Relaxed structures: P42/mnm IrO2(110) on Pmn21 Cu2ZnSiS4(110)

3 cells of IrO2(110) on 1 of Cu2ZnSiS4(110), with [1-10] along [001]; the film is strained by +2.2% and −3.5% in the plane and −0.3% along its normal. The learned potential PET-MAD placed the film on the substrate, for up to three pairs of terminations. DFT then relaxed up to 6 Å on each side of the interface, with the rest of the substrate held and the rest of the film rigid, and the same atoms of each slab alone.

The interface (16 Cu, 24 Ir, 48 O, 32 S, 8 Si and 8 Zn atoms), relaxed in r2SCAN+rVV10:
136
Lattice="6.0986 0 0 0 9.6847 0 0 0 44.8" pbc="T T F"
S 3.768 2.814 6.859
S 0.771 5.22 7.367
Zn 5.893 3.181 7.539
Cu 2.88 4.635 7.788
S 3.729 9.221 7.947
S 0.944 1.41 8.358
Si 3.114 1.481 8.406
Cu 5.805 9.257 8.618
Si 0.067 5.767 9.304
S 4.022 5.851 9.256
S 0.847 7.716 9.706
Cu 3.129 7.932 9.69
Cu 6.082 2.218 10.29
S 3.796 2.167 10.363
S 0.742 4.353 10.777
Zn 3.09 4.367 10.795
Zn 0.041 8.439 11.78
S 3.818 8.405 11.793
Cu 3.031 0.831 12.077
S 0.771 0.943 12.117
Cu 6.08 5.018 12.825
S 3.82 5.072 12.931
S 0.954 7.02 13.331
Si 3.094 7.062 13.284
Si 0.045 1.554 14.043
S 4.003 1.596 13.996
S 0.771 3.543 14.396
Cu 3.031 3.598 14.502
S 3.82 7.673 15.21
Cu 6.08 7.785 15.25
S 0.752 0.226 15.558
Zn 3.087 0.194 15.594
Zn 0.037 4.214 16.533
S 3.802 4.182 16.57
Cu 3.031 6.308 16.877
S 0.771 6.42 16.918
Cu 6.08 0.81 17.625
S 3.82 0.864 17.731
S 0.954 2.812 18.132
Si 3.094 2.854 18.084
Si 0.045 7.031 18.844
S 4.003 7.073 18.796
S 0.771 9.02 19.197
Cu 3.031 9.075 19.303
S 3.823 3.429 19.992
Cu 6.084 3.602 20.043
Zn 3.067 5.611 20.328
S 0.74 5.731 20.412
S 3.932 0.015 21.277
Zn 0.173 0.131 21.394
Cu 2.97 2.058 21.653
S 0.727 2.407 21.847
S 3.84 6.149 22.456
Cu 0.08 6.324 22.61
Si 3.423 8.208 22.722
S 1.277 8.335 22.856
S 3.8 3.103 23.477
Si 5.92 3.115 23.723
Cu 2.652 5.003 24.186
S 4.504 8.647 24.476
S 0.365 5.014 24.56
Zn 4.025 1.18 24.751
S 0.316 1.525 25.021
Cu 0.71 8.404 25.054
O 2.826 1.709 26.147
O 2.892 4.997 26.112
O 2.424 8.227 26.114
O 4.685 6.615 27.14
O 4.726 3.37 27.161
Ir 5.865 4.981 27.209
O 4.677 0.127 27.256
Ir 5.867 1.76 27.283
Ir 2.835 3.376 27.299
Ir 2.768 6.596 27.29
Ir 5.824 8.208 27.331
Ir 2.756 0.125 27.361
O 0.932 3.376 27.351
O 0.878 6.586 27.352
O 0.871 0.139 27.481
O 2.84 1.769 28.515
O 2.845 4.984 28.489
O 2.773 8.187 28.512
O 5.739 4.985 29.21
O 5.731 1.767 29.271
O 5.707 8.209 29.291
O 1.586 0.146 30.439
O 1.586 3.373 30.422
Ir 5.78 3.372 30.442
Ir 2.738 4.984 30.445
O 1.585 6.594 30.427
Ir 5.779 6.595 30.448
O 3.874 0.142 30.482
Ir 5.777 0.149 30.46
Ir 2.737 1.76 30.457
O 3.88 3.373 30.482
O 3.876 6.598 30.474
Ir 2.732 8.209 30.456
O 5.784 1.758 31.648
O 5.784 4.986 31.648
O 5.784 8.214 31.648
O 2.734 1.758 32.414
O 2.734 4.987 32.414
O 2.734 8.215 32.414
O 0.83 0.145 33.616
Ir 2.732 0.144 33.617
O 4.634 0.144 33.632
Ir 5.782 1.759 33.62
O 0.83 3.373 33.616
Ir 2.732 3.373 33.617
O 4.634 3.372 33.632
Ir 5.782 4.988 33.62
O 0.83 6.601 33.616
Ir 2.732 6.601 33.617
O 4.634 6.601 33.632
Ir 5.782 8.216 33.62
O 2.714 1.759 34.796
O 2.714 4.988 34.796
O 2.714 8.216 34.796
O 5.801 1.761 35.567
O 5.801 4.989 35.567
O 5.801 8.217 35.567
Ir 2.746 1.762 36.72
Ir 2.746 4.99 36.72
Ir 2.746 8.218 36.72
O 3.884 0.147 36.811
Ir 5.795 0.148 36.804
O 3.884 3.376 36.811
Ir 5.795 3.376 36.804
O 3.884 6.604 36.811
Ir 5.795 6.604 36.804
O 1.607 0.146 36.856
O 1.607 3.375 36.856
O 1.607 6.603 36.856
O 5.767 1.761 37.937
O 5.767 4.989 37.937
O 5.767 8.218 37.937

The strained slab of P42/mnm IrO2(110) alone (24 Ir and 48 O atoms), relaxed in r2SCAN+rVV10:
72
Lattice="6.0986 0 0 0 9.6847 0 0 0 25.6" pbc="T T F"
O 2.735 1.768 6.879
O 2.735 4.996 6.879
O 2.735 8.224 6.879
O 0.836 0.153 8.037
Ir 2.741 0.153 8.033
O 4.646 0.153 8.031
O 0.836 3.382 8.037
Ir 2.741 3.381 8.033
O 4.646 3.382 8.031
O 0.836 6.61 8.037
Ir 2.741 6.61 8.033
O 4.646 6.61 8.031
Ir 5.791 1.768 8.123
Ir 5.791 4.996 8.123
Ir 5.792 8.224 8.123
O 2.74 1.767 9.248
O 2.74 4.995 9.248
O 2.74 8.224 9.248
O 5.772 1.767 10.038
O 5.772 4.995 10.038
O 5.772 8.223 10.038
O 1.587 0.153 11.203
O 3.876 0.153 11.211
Ir 5.781 0.153 11.225
Ir 2.732 1.767 11.202
O 1.587 3.381 11.203
O 3.876 3.381 11.211
Ir 5.781 3.381 11.225
Ir 2.732 4.995 11.202
O 1.587 6.609 11.203
O 3.876 6.609 11.211
Ir 5.781 6.609 11.225
Ir 2.732 8.223 11.202
O 5.782 1.767 12.417
O 5.782 4.995 12.417
O 5.782 8.223 12.417
O 2.732 1.767 13.182
O 2.732 4.995 13.182
O 2.732 8.223 13.182
O 0.828 0.153 14.384
Ir 2.731 0.153 14.385
O 4.632 0.153 14.401
Ir 5.781 1.768 14.388
O 0.828 3.382 14.384
Ir 2.731 3.381 14.385
O 4.632 3.381 14.401
Ir 5.781 4.996 14.388
O 0.828 6.61 14.384
Ir 2.731 6.609 14.385
O 4.632 6.609 14.401
Ir 5.781 8.225 14.388
O 2.713 1.768 15.564
O 2.713 4.996 15.564
O 2.713 8.225 15.564
O 5.799 1.77 16.335
O 5.799 4.998 16.335
O 5.799 8.226 16.335
Ir 2.744 1.77 17.488
Ir 2.744 4.998 17.488
Ir 2.744 8.227 17.488
O 1.606 0.155 17.625
O 3.883 0.156 17.58
Ir 5.793 0.156 17.572
O 1.606 3.383 17.625
O 3.883 3.384 17.58
Ir 5.793 3.384 17.572
O 1.606 6.611 17.625
O 3.883 6.613 17.58
Ir 5.793 6.613 17.572
O 5.766 1.77 18.706
O 5.766 4.998 18.706
O 5.766 8.226 18.706
